Relaxed surfaces of Ba3MgRu2O9 (P63/mmc)

Miller indices refer to the conventional cell with roughly a = 5.8 Å, c = 14.1 Å. A slab's termination, or an adsorbate's site, needn't be the most stable one. Unless it was free, the lattice is the bulk crystal's, which may come from another functional.

A (10-10) slab (18 Ba, 6 Mg, 54 O and 12 Ru atoms), relaxed in r2SCAN:
90
Lattice="5.7735 0 0 0 14.1665 0 0 0 30.7999" pbc="T T F"
O 2.887 10.655 8.037
Ba 0 10.897 8.077
Mg 0 7.227 8.345
O 1.521 8.233 8.546
O 4.252 8.233 8.546
O 1.501 12.973 8.869
O 4.272 12.973 8.869
Ru 2.887 9.249 9.425
Ru 2.887 11.974 9.547
O 0 5.828 9.552
Ba 2.887 1.108 9.655
O 0 1.19 9.71
Ba 2.887 5.777 9.753
O 1.558 10.503 10.253
O 4.215 10.503 10.253
O 1.351 3.541 10.513
O 4.422 3.541 10.513
O 2.887 8.17 11.034
Ru 0 2.202 11.213
Ru 0 4.838 11.228
O 2.887 12.925 11.244
Ba 0 12.973 11.231
Ba 0 8.419 11.321
O 1.397 5.913 11.989
O 4.376 5.913 11.989
O 1.409 1.193 12.055
O 4.364 1.193 12.055
O 0 3.611 12.781
Ba 2.887 3.514 12.916
Mg 2.887 7.09 12.878
Ba 2.887 10.649 12.864
Mg 2.887 14.163 12.917
O 0 10.652 13.056
O 1.402 8.282 13.717
O 4.372 8.282 13.717
O 1.4 13.006 13.795
O 4.374 13.006 13.795
Ba 0 5.802 14.544
O 2.887 1.177 14.649
Ba 0 1.296 14.569
O 2.887 5.897 14.589
Ru 0 9.274 14.553
Ru 0 12.005 14.578
O 1.301 10.622 15.307
O 4.473 10.622 15.307
O 1.586 3.538 15.493
O 4.188 3.538 15.493
Ru 2.887 2.191 16.246
Ru 2.887 4.921 16.222
O 0 8.26 16.151
Ba 2.887 8.38 16.231
O 0 12.98 16.211
Ba 2.887 12.885 16.256
O 1.487 5.923 17.005
O 4.287 5.923 17.005
O 1.485 1.198 17.083
O 4.289 1.198 17.083
O 2.887 3.569 17.744
Mg 0 0.006 17.922
Ba 0 3.566 17.935
Mg 0 7.08 17.883
Ba 0 10.598 17.884
O 2.887 10.694 18.019
O 1.478 8.276 18.745
O 4.296 8.276 18.745
O 1.49 12.996 18.811
O 4.284 12.996 18.811
Ba 2.887 1.336 19.479
O 0 5.841 19.556
Ba 2.887 5.89 19.569
Ru 2.887 9.285 19.587
Ru 2.887 11.922 19.572
O 0 1.087 19.766
O 1.536 10.624 20.287
O 4.238 10.624 20.287
O 1.328 3.42 20.547
O 4.445 3.42 20.547
Ba 0 12.86 21.047
Ba 0 8.191 21.145
O 2.887 8.274 21.09
O 2.887 12.911 21.248
Ru 0 4.89 21.253
Ru 0 2.166 21.375
O 1.386 5.89 21.931
O 4.388 5.89 21.931
O 1.365 1.15 22.253
O 4.408 1.15 22.253
Mg 2.887 0.144 22.455
Ba 2.887 3.814 22.723
O 0 3.571 22.763

A (10-10) slab (18 Ba, 6 Mg, 54 O and 12 Ru atoms), relaxed in r2SCAN:
90
Lattice="5.7735 0 0 0 14.1665 0 0 0 32.4666" pbc="T T F"
O 0 1.197 7.983
O 0 5.886 7.982
Ba 2.887 1.495 8.144
Ba 2.887 5.588 8.144
O 1.355 3.542 8.818
O 4.418 3.542 8.818
Ru 0 2.156 9.546
Ru 0 4.928 9.545
O 1.485 1.209 10.342
O 4.289 1.209 10.342
O 1.485 5.875 10.341
O 4.289 5.875 10.341
O 0 3.542 11.093
Ba 2.887 3.542 11.333
Mg 2.887 0.118 11.39
Mg 2.887 6.967 11.389
O 0 10.625 11.355
Ba 2.887 10.625 11.408
O 1.465 8.271 12.047
O 4.309 8.271 12.047
O 1.465 12.98 12.047
O 4.309 12.98 12.047
Ru 0 9.233 12.781
Ru 0 12.018 12.781
Ba 0 1.284 12.87
Ba 0 5.8 12.87
O 2.887 1.206 13.019
O 2.887 5.878 13.019
O 1.3 10.625 13.556
O 4.473 10.625 13.556
O 1.58 3.542 13.886
O 4.194 3.542 13.886
O 0 8.246 14.435
O 0 13.005 14.435
Ba 2.887 8.35 14.548
Ba 2.887 12.901 14.548
Ru 2.887 2.193 14.64
Ru 2.887 4.892 14.64
O 1.484 1.189 15.42
O 4.289 1.189 15.42
O 1.484 5.895 15.42
O 4.29 5.895 15.42
O 2.887 3.543 16.15
Ba 0 10.626 16.138
Mg 0 0.001 16.233
Mg 0 7.084 16.233
Ba 0 3.542 16.328
O 2.887 10.626 16.317
O 1.484 8.273 17.046
O 4.289 8.273 17.046
O 1.484 12.979 17.047
O 4.29 12.979 17.047
Ru 2.887 9.276 17.826
Ru 2.887 11.975 17.827
Ba 2.887 1.267 17.919
Ba 2.887 5.817 17.918
O 0 1.163 18.032
O 0 5.922 18.031
O 1.58 10.626 18.58
O 4.194 10.626 18.58
O 1.3 3.542 18.911
O 4.473 3.542 18.911
O 2.887 8.289 19.447
O 2.887 12.962 19.448
Ba 0 8.367 19.597
Ba 0 12.884 19.597
Ru 0 2.15 19.686
Ru 0 4.935 19.686
O 1.465 1.188 20.42
O 4.309 1.188 20.42
O 1.465 5.896 20.419
O 4.309 5.896 20.419
O 0 3.542 21.111
Ba 2.887 3.542 21.059
Mg 2.887 7.201 21.076
Ba 2.887 10.625 21.133
Mg 2.887 14.05 21.077
O 0 10.625 21.374
O 1.485 8.292 22.125
O 4.289 8.292 22.125
O 1.485 12.958 22.126
O 4.289 12.958 22.126
Ru 0 9.239 22.921
Ru 0 12.011 22.921
O 1.355 10.625 23.648
O 4.418 10.625 23.648
Ba 2.887 8.578 24.322
Ba 2.887 12.672 24.323
O 0 8.28 24.484
O 0 12.969 24.485

A (10-11) slab (18 Ba, 6 Mg, 54 O and 12 Ru atoms, net moment 0.2 μB), relaxed in r2SCAN with the first 30 atoms held:
90
Lattice="5.7735 0 0 2.8867 15.023 0 0 0 29.1589" pbc="T T F"
O 5.773 13.9 12.628
Ba 2.887 14.013 12.615
Mg 2.887 5.015 12.974
Ba 5.773 11.041 13.333
O 2.887 11.154 13.32
Ba 5.773 3.252 14.119
O 1.586 0.816 14.231
O 4.187 0.816 14.231
O 2.887 3.332 14.201
O 1.4 5.842 14.176
O 4.374 5.842 14.176
Ba 2.887 8.355 14.153
O 5.773 8.3 14.309
Ru 5.773 14.301 14.484
O 4.374 13.093 14.915
O 7.173 13.093 14.915
Ru 5.773 6.512 15.27
Mg 2.887 11.695 15.332
Ru 2.887 1.854 15.393
O 4.374 10.297 15.749
O 7.173 10.297 15.749
Ru 5.773 9.088 16.179
O 2.887 0.066 16.355
O 4.473 7.55 16.433
O 7.074 7.55 16.433
Ba 5.773 0.012 16.51
O 1.487 2.525 16.487
O 4.287 2.525 16.487
O 5.773 5.035 16.463
Ba 2.887 5.115 16.544
O 5.773 0.333 7.977
Ba 2.887 0.365 8.125
O 5.773 12.829 8.614
Mg 5.773 6.673 8.722
Ba 2.887 12.787 8.818
O 1.516 7.567 9.237
O 4.257 7.567 9.237
O 5.773 4.935 9.353
O 1.345 2.44 9.493
O 4.428 2.44 9.493
O 2.887 10.069 9.537
Ba 5.773 10.163 9.524
Ba 2.887 4.849 9.556
Ru 5.773 0.971 9.741
O 4.28 14.769 10.251
O 7.267 14.769 10.251
Ru 2.887 8.242 10.411
Ru 5.773 3.464 10.617
Mg 5.773 13.335 10.621
O 4.283 11.961 11.064
O 7.264 11.961 11.064
Ru 2.887 10.733 11.471
O 2.887 6.719 11.579
O 4.207 9.209 11.636
O 7.34 9.209 11.636
O 5.773 1.783 11.65
O 1.397 4.228 11.692
O 4.376 4.228 11.692
Ba 2.887 1.645 11.859
Ba 5.773 6.823 11.954
O 2.887 12.214 17.374
Ba 5.773 12.388 17.379
Mg 5.773 3.362 17.724
O 5.773 9.492 18.013
Ba 2.887 9.504 18.085
Ba 2.887 1.671 18.888
O 5.773 1.692 18.915
O 1.476 4.207 18.881
O 4.297 4.207 18.881
O 2.887 6.771 18.932
Ba 5.773 6.697 18.953
O 4.188 14.149 18.965
O 7.359 14.149 18.965
Ru 2.887 12.605 19.277
O 4.353 11.453 19.66
O 7.194 11.453 19.66
Ru 2.887 4.877 20.034
Mg 5.773 9.986 19.952
Ru 5.773 0.216 20.166
O 4.278 8.668 20.443
O 7.269 8.668 20.443
Ru 2.887 7.454 20.678
O 1.402 0.857 21.107
O 4.371 0.857 21.107
O 2.887 3.429 21.114
O 1.595 5.953 21.057
O 4.178 5.953 21.057
O 2.887 13.448 21.067
Ba 5.773 13.54 21.093
Ba 5.773 3.453 21.171

A (10-12) slab (18 Ba, 6 Mg, 54 O and 12 Ru atoms), relaxed in r2SCAN:
90
Lattice="5.7735 0 0 0 17.3404 0 0 0 29.3761" pbc="T T F"
O 1.435 6.164 8.085
O 4.338 6.164 8.085
Ba 0 8.416 8.634
O 2.887 14.399 8.577
O 2.887 8.463 8.718
Ba 0 14.614 8.877
Ru 2.887 6.484 9.101
O 2.887 4.7 9.989
Ba 0 5.057 10.077
Ru 2.887 14.288 10.396
O 1.402 13.068 10.527
O 4.371 13.068 10.527
O 1.568 7.28 10.59
O 4.206 7.28 10.59
Ru 2.887 8.846 10.649
O 1.433 10.085 10.576
O 4.341 10.085 10.576
O 1.544 15.858 10.611
O 4.229 15.858 10.611
Mg 0 11.527 10.742
Mg 2.887 2.981 10.918
O 2.887 0.995 11.167
Ba 0 0.836 11.393
Ru 2.887 16.564 11.94
O 1.333 3.255 11.985
O 4.441 3.255 11.985
O 2.887 14.623 12.469
Ba 0 8.61 12.558
O 2.887 8.779 12.595
Ba 2.887 11.617 12.595
Ba 0 14.456 12.645
Ba 2.887 5.884 12.652
O 0 11.54 12.713
O 0 5.65 12.768
O 1.497 16.956 13.228
O 4.277 16.956 13.228
Ru 0 3.696 13.284
O 0 1.953 14.053
Ba 2.887 2.008 14.189
O 1.311 4.389 14.633
O 4.463 4.389 14.633
Ru 0 11.434 14.605
Mg 0 0.021 14.688
O 1.398 7.216 14.68
O 4.376 7.216 14.68
Mg 2.887 8.691 14.688
O 1.398 10.166 14.696
O 4.376 10.166 14.696
O 1.311 12.993 14.743
O 4.463 12.993 14.743
Ru 0 5.947 14.771
Ba 2.887 15.373 15.187
O 0 15.429 15.323
O 1.497 0.425 16.149
O 4.276 0.425 16.149
Ru 0 13.686 16.092
O 0 11.731 16.609
Ba 0 2.926 16.731
O 0 5.841 16.664
Ba 2.887 11.498 16.724
Ba 2.887 5.765 16.781
O 2.887 8.603 16.781
Ba 0 8.771 16.818
O 2.887 2.758 16.907
Ru 2.887 0.818 17.437
O 1.333 14.127 17.392
O 4.441 14.127 17.392
Ba 0 16.545 17.983
O 2.887 16.386 18.21
Mg 2.887 14.4 18.458
Mg 0 5.855 18.634
Ru 2.887 8.536 18.727
O 1.544 1.524 18.765
O 4.229 1.524 18.765
O 1.402 4.314 18.849
O 4.371 4.314 18.849
O 1.433 7.296 18.8
O 4.341 7.296 18.8
O 1.568 10.101 18.786
O 4.206 10.101 18.786
Ru 2.887 3.093 18.98
Ba 0 12.324 19.299
O 2.887 12.682 19.387
Ru 2.887 10.898 20.275
Ba 0 2.767 20.499
O 2.887 8.918 20.658
Ba 0 8.966 20.742
O 2.887 2.982 20.799
O 1.435 11.218 21.291
O 4.338 11.218 21.291

A (11-20) slab (24 Ba, 8 Mg, 72 O and 16 Ru atoms), relaxed in r2SCAN:
120
Lattice="9.9999 0 0 0 14.1665 0 0 0 27.2599" pbc="T T F"
O 5.941 1.098 8.063
O 7.547 3.542 8.078
O 5.941 5.985 8.063
O 4.059 8.181 8.063
O 2.453 10.625 8.078
O 4.059 13.069 8.063
Ru 6.787 2.173 9.25
Ru 6.787 4.91 9.25
Ru 3.213 9.256 9.25
Ru 3.213 11.994 9.25
O 8.449 1.137 9.274
Ba 3.568 1.182 9.321
O 5.292 3.542 9.34
Ba 3.568 5.901 9.321
O 8.449 5.947 9.274
O 1.55 8.22 9.274
Ba 6.432 8.266 9.321
O 4.708 10.625 9.34
O 1.551 13.03 9.274
Ba 6.432 12.984 9.321
Ba 9.84 3.542 9.43
Ba 0.16 10.625 9.43
Mg 0 0 9.611
Mg 0 7.083 9.611
O 5.936 1.16 10.74
O 0.954 1.25 10.705
O 7.587 3.542 10.661
O 0.954 5.833 10.705
O 5.936 5.924 10.74
O 4.064 8.243 10.74
O 9.046 8.333 10.705
O 2.413 10.625 10.661
O 9.046 12.917 10.705
O 4.064 13.007 10.74
O 2.481 3.542 10.825
O 7.519 10.625 10.825
Ba 5.098 3.542 12.124
Ba 4.902 10.625 12.124
Mg 5 0 12.206
O 3.341 1.209 12.177
Ba 8.301 1.315 12.209
Ru 1.729 2.197 12.157
O 0.214 3.542 12.161
Ru 1.729 4.886 12.157
Ba 8.301 5.768 12.209
O 3.34 5.875 12.177
Mg 5 7.083 12.206
O 6.659 8.292 12.177
Ba 1.698 8.399 12.209
Ru 8.271 9.281 12.157
O 9.786 10.625 12.161
Ru 8.271 11.969 12.157
Ba 1.698 12.851 12.209
O 6.66 12.958 12.177
O 0.898 1.167 13.516
O 2.468 3.542 13.469
O 0.898 5.917 13.516
O 9.102 8.25 13.516
O 7.532 10.625 13.469
O 9.102 13 13.516
O 5.898 1.167 13.744
O 5.898 5.917 13.744
O 4.102 8.25 13.744
O 4.102 13 13.744
O 7.468 3.542 13.791
O 2.532 10.625 13.791
Mg 0 0 15.054
O 8.341 1.209 15.083
Ba 3.302 1.315 15.051
Ru 6.729 2.197 15.103
Ba 0.098 3.542 15.136
O 5.214 3.542 15.098
Ru 6.729 4.886 15.103
Ba 3.301 5.768 15.051
O 8.34 5.875 15.083
Mg 0 7.083 15.054
O 1.659 8.292 15.083
Ba 6.698 8.399 15.051
Ru 3.271 9.281 15.103
O 4.786 10.625 15.098
Ba 9.902 10.625 15.136
Ru 3.271 11.969 15.103
Ba 6.698 12.851 15.051
O 1.66 12.958 15.083
O 7.481 3.542 16.435
O 2.519 10.625 16.435
O 0.936 1.16 16.52
O 0.936 5.924 16.52
O 9.064 8.243 16.52
O 9.064 13.007 16.52
O 5.954 1.25 16.555
O 2.587 3.542 16.599
O 5.954 5.833 16.555
O 4.046 8.333 16.555
O 7.413 10.625 16.599
O 4.046 12.917 16.555
Mg 5 0 17.649
Mg 5 7.083 17.649
Ba 4.84 3.542 17.83
Ba 5.16 10.625 17.83
Ba 8.568 1.182 17.939
O 0.292 3.542 17.92
Ba 8.568 5.901 17.939
Ba 1.432 8.266 17.939
O 9.708 10.625 17.92
Ba 1.432 12.984 17.939
O 3.449 1.137 17.985
Ru 1.787 2.173 18.01
Ru 1.787 4.91 18.01
O 3.449 5.947 17.986
O 6.55 8.22 17.985
Ru 8.213 9.256 18.01
Ru 8.213 11.994 18.01
O 6.551 13.03 17.986
O 0.941 1.098 19.196
O 2.547 3.542 19.182
O 0.941 5.985 19.197
O 9.059 8.181 19.196
O 7.453 10.625 19.182
O 9.059 13.069 19.197

A (21-30) slab (36 Ba, 12 Mg, 108 O and 24 Ru atoms), relaxed in r2SCAN:
180
Lattice="14.1665 0 0 0 15.2752 0 0 0 28.7167" pbc="T T F"
O 10.651 12.589 7.955
O 13.044 10.957 8.278
O 8.164 11.071 8.251
O 5.974 9.227 8.587
O 1.122 9.266 8.603
Ba 10.909 15.133 8.78
O 3.537 7.66 8.909
O 8.34 13.72 8.977
O 13.011 13.553 9.112
Mg 7.237 15.166 9.115
Ba 1.112 11.958 9.33
Ru 11.974 12.023 9.292
Ru 9.309 12.052 9.263
Ba 5.876 11.809 9.376
O 10.609 2.801 9.749
O 3.554 10.109 9.735
O 10.548 10.53 9.652
O 8.122 1.357 9.84
Ru 2.176 8.647 9.928
Ru 4.905 8.623 9.917
Ba 13.014 8.942 9.935
Ba 8.263 8.98 9.91
O 12.975 1.213 10.013
O 1.127 6.996 10.264
O 5.935 6.981 10.251
O 5.832 14.752 10.261
O 1.184 14.656 10.428
O 10.636 13.109 10.516
Ba 10.623 5.386 10.748
Ba 3.533 5.679 10.668
O 3.547 13.125 10.724
O 13.013 3.913 10.813
O 8.209 3.961 10.771
Mg 0.008 5.519 10.886
Mg 7.066 5.55 10.891
O 12.977 11.451 10.927
O 8.242 11.561 10.888
Ru 9.203 2.338 11.063
Ru 11.984 2.293 11.098
O 1.182 9.726 11.247
O 5.925 9.735 11.22
Ba 1.142 1.96 11.282
O 10.553 0.857 11.366
Ba 5.816 2.071 11.392
O 3.549 8.095 11.464
O 3.534 0.402 11.611
O 10.647 8.152 11.627
O 12.91 6.599 11.814
O 8.349 6.655 11.766
Ru 2.22 14.147 11.832
Ru 4.854 14.165 11.816
Ba 12.941 14.162 11.761
Ba 8.45 14.136 11.875
O 1.258 4.739 12.103
O 5.912 12.613 12.104
O 5.846 4.793 12.159
O 1.219 12.557 12.187
O 10.534 3.291 12.265
Ba 3.532 10.845 12.405
Ba 10.638 10.974 12.38
Mg 0.012 10.906 12.475
Mg 7.083 10.935 12.462
O 8.197 1.759 12.614
O 3.555 3.311 12.551
O 12.96 1.75 12.696
O 12.992 9.223 12.816
O 8.297 9.276 12.779
O 5.921 15.242 13.025
Ba 1.321 7.685 13.118
Ba 5.767 7.708 13.106
Ru 9.283 7.688 13.06
Ru 11.974 7.661 13.083
O 1.199 15.217 13.103
O 10.611 6.175 13.348
O 3.622 13.656 13.311
O 3.529 5.784 13.434
O 10.611 13.64 13.578
Ru 2.195 4.287 13.695
Ru 4.884 4.316 13.738
Ba 12.86 4.341 13.807
Ba 8.391 4.361 13.801
O 12.995 12.066 13.826
O 8.229 12.106 13.857
O 1.205 2.699 14.018
O 5.876 2.729 14.045
O 5.904 10.372 14.134
O 10.628 8.645 14.217
O 1.158 10.331 14.178
Ba 10.613 1.173 14.277
Ba 3.53 1.009 14.439
Mg 7.075 1.099 14.357
Mg 14.158 1.083 14.359
O 8.241 7.126 14.538
O 3.545 8.812 14.5
O 12.988 7.086 14.582
O 12.96 14.728 14.672
O 8.288 14.758 14.698
O 1.145 5.351 14.86
O 5.912 5.391 14.891
Ba 1.307 13.097 14.915
Ba 5.777 13.117 14.91
Ru 11.967 13.141 14.978
Ru 9.278 13.171 15.022
O 3.528 3.818 15.139
O 10.612 11.674 15.282
O 10.705 3.801 15.406
O 3.528 11.282 15.368
O 8.282 2.24 15.613
Ba 12.85 9.749 15.611
Ru 4.891 9.796 15.633
Ba 8.404 9.772 15.598
O 13.004 2.215 15.692
Ru 2.2 9.769 15.657
O 1.213 8.182 15.938
O 5.909 8.234 15.901
O 5.877 0.432 16.02
O 1.114 0.423 16.103
Mg 7.095 6.552 16.242
O 10.639 14.146 16.165
Mg 0 6.522 16.254
Ba 3.555 6.484 16.337
Ba 10.615 6.613 16.312
O 8.302 4.9 16.53
O 3.451 14.167 16.452
O 12.996 4.844 16.612
O 8.342 12.718 16.614
O 12.929 12.665 16.558
Ba 1.367 3.321 16.842
Ru 9.304 3.31 16.884
Ru 11.937 3.292 16.901
O 5.827 10.858 16.903
Ba 5.858 3.296 16.956
O 1.266 10.802 16.951
O 10.617 1.78 17.106
O 3.564 9.306 17.09
Ba 12.899 0.111 17.325
O 10.632 9.362 17.252
Ba 8.226 0.223 17.435
O 3.47 1.325 17.351
O 8.265 7.731 17.469
O 13.008 7.722 17.497
Ru 4.901 15.164 17.619
Ru 2.12 15.119 17.654
O 1.158 5.896 17.829
O 5.894 6.006 17.79
Mg 7.091 11.938 17.831
Mg 14.15 11.907 17.825
O 1.126 13.496 17.946
O 5.93 13.544 17.904
O 10.63 4.332 17.993
Ba 10.616 11.779 18.049
Ba 3.54 12.072 17.968
O 3.553 4.348 18.201
O 8.267 2.801 18.289
O 12.915 2.706 18.456
O 8.21 10.461 18.452
O 13.018 10.476 18.466
O 5.891 0.969 18.703
Ba 1.18 8.478 18.806
Ba 5.931 8.516 18.782
Ru 9.259 8.81 18.789
Ru 11.989 8.834 18.8
O 1.038 0.826 18.877
O 10.638 7.348 18.982
O 3.526 14.656 18.967
O 3.464 6.927 19.065
Ba 12.959 5.648 19.34
Ru 4.89 5.435 19.425
Ba 8.196 5.499 19.386
Ru 2.226 5.405 19.454
Mg 0.154 2.291 19.602
O 5.928 3.904 19.605
O 1.256 3.738 19.739
O 10.62 9.797 19.808
Ba 3.826 2.324 19.937
O 8.205 8.192 20.114
O 13.058 8.23 20.129
O 5.96 6.5 20.438
O 1.08 6.386 20.466
O 3.568 4.868 20.762

A (10-14) slab (24 Ba, 8 Mg, 72 O and 16 Ru atoms), relaxed in r2SCAN:
120
Lattice="5.7735 0 0 0 24.5089 0 0 0 27.3328" pbc="T T F"
O 1.445 3.926 8.026
O 4.329 3.926 8.026
O 1.478 20.539 8.153
O 4.295 20.539 8.153
O 0 15.879 8.395
O 1.563 10.973 8.542
O 4.21 10.973 8.542
Ru 0 10.176 8.685
Ba 2.887 16.031 8.659
Ru 2.887 3.887 9.106
Ba 0 5.865 9.196
Ru 2.887 20.518 9.231
O 2.887 18.565 9.29
O 2.887 1.937 9.368
O 2.887 5.956 9.411
Mg 2.887 12.364 9.359
Ba 0 18.567 9.376
Ba 0 22.323 9.43
O 2.887 22.58 9.362
Ba 0 2.239 9.543
O 0 8.613 9.573
O 1.46 13.765 9.678
O 4.313 13.765 9.678
Mg 2.887 24.494 9.687
Ru 0 14.959 10.003
Ba 2.887 8.722 10.254
O 1.561 4.142 10.792
O 4.213 4.142 10.792
O 1.308 16.327 10.786
O 4.465 16.327 10.786
O 1.516 20.512 10.791
O 4.258 20.512 10.791
O 1.345 0.05 10.862
O 4.428 0.05 10.862
O 2.887 11.533 11.173
Ru 2.887 5.534 11.347
Ba 0 11.912 11.464
O 1.481 6.822 11.672
O 4.292 6.822 11.672
O 0 14.469 12.049
Ba 2.887 18.45 12.07
Ba 2.887 14.427 12.197
O 0 18.366 12.234
Mg 0 20.42 12.227
Ba 2.887 22.369 12.227
Ru 0 24.452 12.191
Ba 2.887 2.132 12.277
Mg 0 8.094 12.26
Ru 0 16.477 12.336
O 0 22.57 12.282
O 0 1.987 12.464
O 1.467 9.556 12.491
O 4.306 9.556 12.491
Ru 2.887 10.769 12.92
Ba 0 4.785 13.097
O 2.887 4.858 13.167
O 1.596 12.168 13.62
O 4.178 12.168 13.62
O 1.405 16.37 13.609
O 4.369 16.37 13.609
O 1.291 0.135 13.715
O 4.482 0.135 13.715
O 1.482 20.442 13.726
O 4.291 20.442 13.726
O 0 7.445 14.169
Ba 2.887 7.518 14.239
Ru 0 1.534 14.415
O 1.419 2.747 14.845
O 4.354 2.747 14.845
O 2.887 10.316 14.872
Ru 2.887 20.335 15
Mg 2.887 4.209 15.075
Ba 0 10.171 15.058
Ru 2.887 12.36 15.144
O 2.887 14.242 15.054
Ba 0 14.443 15.109
Mg 2.887 16.392 15.108
O 2.887 18.446 15.102
Ba 0 22.385 15.139
Ba 0 18.361 15.266
O 2.887 22.343 15.286
O 1.405 5.481 15.664
O 4.368 5.481 15.664
Ba 2.887 0.391 15.871
Ru 0 6.769 15.988
O 0 0.77 16.162
O 1.326 8.161 16.544
O 4.448 8.161 16.544
O 1.542 12.254 16.474
O 4.232 12.254 16.474
O 1.371 16.3 16.544
O 4.403 16.3 16.544
O 1.578 20.485 16.549
O 4.195 20.485 16.549
Ba 0 3.581 17.082
Ru 2.887 21.853 17.332
Mg 0 12.318 17.649
O 1.427 23.047 17.658
O 4.347 23.047 17.658
O 2.887 3.69 17.763
Ba 2.887 10.064 17.792
O 0 6.347 17.925
Ba 2.887 14.488 17.905
O 0 10.366 17.968
O 0 14.232 17.974
O 0 18.246 18.045
Ba 2.887 18.244 17.959
Mg 0 24.447 17.977
Ba 2.887 6.438 18.139
Ru 0 16.294 18.104
Ru 0 8.417 18.229
Ru 2.887 2.126 18.65
Ba 0 20.781 18.676
O 1.323 1.329 18.793
O 4.45 1.329 18.793
O 2.887 20.932 18.94
O 1.408 16.273 19.183
O 4.365 16.273 19.183
O 1.442 8.378 19.309
O 4.331 8.378 19.309

A (11-22) slab (24 Ba, 8 Mg, 72 O and 16 Ru atoms), relaxed in r2SCAN:
120
Lattice="9.9999 0 0 0 15.2978 0 0 0 28.9015" pbc="T T F"
O 3.063 0.019 7.87
O 2.564 2.502 8.066
Ru 1.746 0.67 8.782
O 0.973 4.821 8.859
Ba 4.892 1.884 9.147
O 0.379 2.03 9.2
Ru 1.821 3.387 9.555
O 8.999 6.894 9.611
O 0.878 14.517 9.611
O 5.686 14.634 9.751
O 3.486 4.291 10.016
Ba 8.579 4.253 9.996
Ba 6.482 11.972 10.18
O 2.535 1.429 10.374
O 7.39 1.559 10.57
O 7.471 9.291 10.559
Mg 5.003 5.321 10.715
Mg 9.84 13.257 10.684
O 6.518 6.588 10.823
Ba 1.432 6.49 10.864
O 8.152 14.092 10.962
Ru 8.203 7.49 11.117
Ba 3.363 14.134 11.065
O 9.229 11.471 11.236
O 0.935 3.789 11.342
O 5.999 3.799 11.296
O 4.216 11.456 11.288
Ru 6.616 15.133 11.288
O 9.784 8.669 11.673
O 5.152 1.14 11.804
Ba 9.989 1.103 11.764
Ba 5.102 8.844 11.872
O 9.021 5.994 12.123
O 4.021 6.102 12.171
Ru 8.394 10.007 12.177
Ru 6.714 2.342 12.29
O 0.899 13.587 12.296
O 5.808 13.735 12.321
O 8.357 3.228 12.648
Ba 1.706 10.857 12.611
Ba 3.309 3.131 12.65
O 6.811 11.03 12.656
O 7.436 0.627 13.021
O 7.537 8.342 12.955
Mg 0.001 4.353 13.117
Mg 4.981 12.014 13.116
O 2.577 8.226 13.162
O 2.453 0.466 13.303
O 1.642 5.546 13.521
Ba 6.703 5.593 13.601
O 3.245 13.062 13.642
Ba 8.255 13.181 13.679
Ru 3.276 6.443 13.883
O 9.234 10.416 13.86
O 5.9 2.822 13.952
O 4.196 10.368 14.034
Ru 1.662 14.032 13.997
O 0.926 2.713 14.152
O 4.821 7.663 14.407
Ba 9.937 7.681 14.351
O 0.179 0.01 14.494
Ba 5.062 15.29 14.55
O 4.074 4.96 14.749
O 9.099 4.852 14.949
Ru 3.338 8.939 14.904
O 0.804 12.603 14.867
Ru 1.724 1.23 15.018
O 5.766 12.555 15.041
Ba 6.745 9.79 15.222
Ba 8.297 2.08 15.3
O 1.755 9.909 15.259
O 3.358 2.127 15.38
O 2.547 7.207 15.598
O 2.423 14.744 15.739
Mg 4.999 3.32 15.784
Mg 0.019 10.957 15.784
O 7.564 7.047 15.88
O 7.462 14.629 15.946
O 8.188 11.941 16.244
O 6.643 4.445 16.253
Ba 1.691 4.542 16.251
Ba 3.294 12.114 16.29
Ru 8.286 5.331 16.611
O 9.192 9.236 16.58
O 4.1 9.384 16.604
O 0.979 1.571 16.73
Ru 6.605 12.963 16.724
O 5.979 1.679 16.778
Ba 9.898 14.127 17.029
O 9.848 6.533 17.097
Ba 5.011 6.57 17.136
O 5.215 14.302 17.228
O 4.065 3.884 17.559
O 9 3.875 17.605
Ru 8.384 7.838 17.613
O 0.783 11.515 17.613
O 5.77 11.5 17.665
Ru 6.797 0.183 17.784
Ba 1.636 8.837 17.836
O 6.848 8.879 17.939
Ba 3.567 1.183 18.037
O 8.482 1.085 18.078
Mg 9.996 2.352 18.186
Mg 5.159 9.714 18.217
O 7.61 6.114 18.331
O 7.529 13.68 18.342
O 2.465 6.244 18.527
Ba 8.517 11 18.721
O 1.514 3.382 18.885
Ba 6.421 3.42 18.905
O 9.314 8.337 19.15
O 6 0.78 19.29
Ru 3.179 4.286 19.346
O 4.122 8.454 19.29
O 4.621 5.643 19.701
Ba 0.108 5.789 19.754
O 4.027 2.853 20.043
Ru 3.254 7.003 20.119
O 2.436 5.172 20.835
O 1.938 7.655 21.032
